Relaxed structures from a DFT study of the Cu adatom on Al-terminated θ-CuAl2(001)

They can include metastable forms and reference structures, such as a clean host or a free molecule. Learned potentials proposed many of the starting structures, and made any amorphous part.

A slab (Al64Cu33), relaxed in r2SCAN with the first 32 atoms held:
97
Lattice="12.0034 0 0 0 12.0034 0 0 0 23" pbc="T T F"
Cu 0 0 6.5
Cu 6.002 0 6.5
Cu 3.001 3.001 6.5
Cu 9.002 3.001 6.5
Cu 0 6.002 6.5
Cu 6.002 6.002 6.5
Cu 3.001 9.002 6.5
Cu 9.002 9.002 6.5
Al 3.957 0.956 7.7
Al 9.958 0.956 7.7
Al 0.956 2.045 7.7
Al 6.957 2.045 7.7
Al 5.046 3.957 7.7
Al 11.048 3.957 7.7
Al 2.045 5.046 7.7
Al 8.047 5.046 7.7
Al 3.957 6.957 7.7
Al 9.958 6.957 7.7
Al 0.956 8.047 7.7
Al 6.957 8.047 7.7
Al 5.046 9.958 7.7
Al 11.048 9.958 7.7
Al 2.045 11.048 7.7
Al 8.047 11.048 7.7
Cu 0 0 8.9
Cu 6.002 0 8.9
Cu 3.001 3.001 8.9
Cu 9.002 3.001 8.9
Cu 0 6.002 8.9
Cu 6.002 6.002 8.9
Cu 3.001 9.002 8.9
Cu 9.002 9.002 8.9
Al 2.044 0.95 10.036
Al 8.05 0.956 10.044
Al 5.04 2.033 10.041
Al 0.95 3.955 10.036
Al 3.957 5.055 10.029
Al 8.047 6.958 10.046
Al 5.043 8.045 10.047
Al 11.051 8.041 10.047
Al 6.957 9.963 10.048
Al 3.957 11.053 10.047
Al 11.046 2.038 10.055
Al 6.951 3.953 10.055
Al 9.967 5.043 10.052
Al 2.044 6.959 10.053
Al 0.96 9.964 10.053
Al 9.971 11.047 10.056
Cu 0.006 0.003 11.319
Cu 5.998 0 11.3
Cu 3.002 2.995 11.265
Cu 9.001 3.006 11.316
Cu 0.012 6.002 11.314
Cu 6.01 6.001 11.308
Cu 3 9.008 11.309
Cu 9.008 9.01 11.298
Al 3.987 0.984 12.549
Al 9.95 0.968 12.492
Al 0.977 2.036 12.471
Al 6.936 2.051 12.455
Al 5.042 3.965 12.454
Al 11.094 3.957 12.473
Al 2.067 5.037 12.46
Al 8.074 5.073 12.46
Al 3.971 6.935 12.461
Al 9.976 6.966 12.473
Al 0.954 8.049 12.484
Al 6.961 8.063 12.461
Al 5.058 9.957 12.457
Al 11.054 9.962 12.492
Al 2.061 11.083 12.475
Al 8.048 11.073 12.458
Cu 2.993 2.997 13.641
Cu 5.995 11.987 13.74
Cu 11.979 0.004 13.782
Cu 9.04 3.018 13.769
Cu 0.042 5.99 13.781
Cu 6.018 6.012 13.758
Cu 3.01 8.984 13.764
Cu 9.013 9.022 13.754
Cu 5.245 2.26 14.467
Al 2.201 6.825 14.646
Al 11.168 2.164 14.669
Al 6.957 3.934 14.685
Al 9.928 5.121 14.7
Al 8.087 6.953 14.715
Al 5.128 8.115 14.691
Al 11.088 8.075 14.723
Al 0.915 9.91 14.703
Al 6.95 9.966 14.732
Al 3.899 11.104 14.672
Al 9.828 11.166 14.691
Al 1.99 0.939 14.834
Al 7.96 1.006 14.767
Al 1.071 3.978 14.859
Al 4.081 4.935 14.877
Al 3.319 2.764 16.158

A slab (Al64Cu33), relaxed in r2SCAN with the first 32 atoms held:
97
Lattice="12.0034 0 0 0 12.0034 0 0 0 23" pbc="T T F"
Cu 0 0 6.5
Cu 6.002 0 6.5
Cu 3.001 3.001 6.5
Cu 9.002 3.001 6.5
Cu 0 6.002 6.5
Cu 6.002 6.002 6.5
Cu 3.001 9.002 6.5
Cu 9.002 9.002 6.5
Al 3.957 0.956 7.7
Al 9.958 0.956 7.7
Al 0.956 2.045 7.7
Al 6.957 2.045 7.7
Al 5.046 3.957 7.7
Al 11.048 3.957 7.7
Al 2.045 5.046 7.7
Al 8.047 5.046 7.7
Al 3.957 6.957 7.7
Al 9.958 6.957 7.7
Al 0.956 8.047 7.7
Al 6.957 8.047 7.7
Al 5.046 9.958 7.7
Al 11.048 9.958 7.7
Al 2.045 11.048 7.7
Al 8.047 11.048 7.7
Cu 0 0 8.9
Cu 6.002 0 8.9
Cu 3.001 3.001 8.9
Cu 9.002 3.001 8.9
Cu 0 6.002 8.9
Cu 6.002 6.002 8.9
Cu 3.001 9.002 8.9
Cu 9.002 9.002 8.9
Al 2.033 0.963 10.041
Al 8.045 0.959 10.048
Al 5.054 2.044 10.03
Al 11.053 2.046 10.046
Al 0.95 3.958 10.036
Al 3.954 5.052 10.036
Al 8.041 6.955 10.047
Al 0.955 9.955 10.043
Al 6.959 9.958 10.046
Al 9.963 11.047 10.047
Al 6.959 3.958 10.052
Al 9.965 5.042 10.053
Al 2.038 6.959 10.056
Al 5.043 8.039 10.052
Al 11.047 8.033 10.057
Al 3.953 11.055 10.055
Cu 0 0.004 11.299
Cu 2.996 2.999 11.266
Cu 9.008 3.001 11.309
Cu 0.003 5.996 11.32
Cu 6.002 5.99 11.313
Cu 3.006 9.004 11.315
Cu 9.01 8.997 11.299
Cu 6.001 11.995 11.309
Al 9.956 0.943 12.456
Al 3.965 0.96 12.456
Al 0.983 2.015 12.549
Al 6.935 2.031 12.461
Al 5.037 3.934 12.46
Al 11.083 3.941 12.475
Al 2.036 5.025 12.473
Al 8.05 5.049 12.482
Al 3.956 6.911 12.472
Al 9.963 6.952 12.495
Al 6.967 8.029 12.473
Al 0.969 8.056 12.492
Al 5.073 9.932 12.461
Al 11.074 9.958 12.458
Al 8.063 11.043 12.461
Al 2.051 11.07 12.453
Cu 2.995 3.008 13.641
Cu 11.986 0.007 13.738
Cu 8.983 2.991 13.762
Cu 0.003 6.027 13.784
Cu 5.989 5.96 13.779
Cu 3.018 8.965 13.768
Cu 9.023 8.992 13.756
Cu 6.011 11.988 13.759
Cu 2.256 0.756 14.469
Al 6.828 3.804 14.647
Al 8.114 0.874 14.69
Al 11.101 2.102 14.672
Al 9.91 5.085 14.704
Al 2.166 6.837 14.669
Al 8.074 6.915 14.722
Al 5.12 8.076 14.699
Al 11.173 8.184 14.69
Al 6.952 9.918 14.715
Al 3.932 11.05 14.686
Al 9.966 11.055 14.732
Al 0.936 4.009 14.834
Al 1.012 10.054 14.771
Al 4.936 1.924 14.878
Al 3.978 4.93 14.858
Al 2.762 2.682 16.158
